Relaxed surfaces of Zn4As3In2I5 (Pmm2)

Miller indices refer to the conventional cell with roughly a = 4.2 Å, b = 16.9 Å, c = 6.1 Å. A slab's termination, or an adsorbate's site, needn't be the most stable one. Unless it was free, the lattice is the bulk crystal's, which may come from another functional.

A (010) slab (6 As, 10 I, 4 In and 8 Zn atoms), relaxed in r2SCAN+rVV10:
28
Lattice="6.0483 0 0 0 8.4356 0 0 0 31.2219" pbc="T T F"
I 4.538 6.475 6.761
Zn 0.346 6.476 8.349
I 1.567 0.166 9.193
I 1.568 4.352 9.194
I 4.623 2.259 11.2
I 4.643 6.477 11.212
Zn 0.343 0.157 11.524
Zn 0.343 4.361 11.524
As 1.468 0.165 13.594
As 1.468 4.353 13.594
In 3.002 2.259 13.761
In 2.947 6.477 13.796
Zn 6.035 0.15 15.611
As 4.809 2.259 15.621
Zn 6.035 4.368 15.611
As 4.809 6.477 15.601
In 2.947 2.259 17.425
In 3.002 6.477 17.461
As 1.468 0.135 17.628
As 1.468 4.383 17.628
Zn 0.343 0.143 19.698
Zn 0.343 4.375 19.698
I 4.643 2.259 20.009
I 4.623 6.477 20.022
I 1.568 0.134 22.028
I 1.567 4.384 22.029
Zn 0.346 2.258 22.873
I 4.538 2.257 24.461

A (010) slab (3 As, 5 I, 2 In and 4 Zn atoms), relaxed in r2SCAN+rVV10 with the first 7 atoms held:
14
Lattice="4.2178 0 0 0 6.0483 0 0 0 29.2464" pbc="T T F"
Zn 0 0.014 11.549
As 2.109 4.83 11.549
In 2.109 3 13.381
As 0 1.493 13.571
Zn 0 0.334 15.627
I 2.109 4.654 15.927
I 0 1.683 17.903
I 2.109 4.61 6.838
Zn 0 5.918 7.811
As 0 1.483 9.471
In 2.109 2.948 9.791
I 2.109 4.599 19.927
Zn 0 0.103 20.187
I 0 1.695 22.108
